Relaxed crystal structures

YMoN2 (P2/c), relaxed in r2SCAN:
{"group": "P2/c", "cell": {"a": 5.57, "b": 3.277, "c": 5.616, "beta": 109.38}, "sites": [["Y", "2e", 0, 0.2486, 0.25], ["Mo", "2f", 0.5, 0.7084, 0.25], ["N", "4g", 0.2727, 0.2316, 0.0063]]}

YMoN2 (P-1), relaxed in r2SCAN:
{"group": "P-1", "cell": {"a": 6.375, "b": 6.483, "c": 6.511, "alpha": 59.71, "beta": 60.65, "gamma": 60.51}, "sites": [["Mo", "2i", 0.2491, 0.2931, 0.5061], ["Mo", "2i", 0.7059, 0.2868, 0.506], ["Y", "2i", 0.2365, 0.2349, 0.0399], ["Y", "2i", 0.749, 0.2412, 0.0127], ["N", "2i", 0.4948, 0.4884, 0.7575], ["N", "2i", 1.0119, 0.5025, 0.7363], ["N", "2i", 0.4966, 1.0217, 0.7251], ["N", "2i", 1.011, 1.032, 0.7085]]}
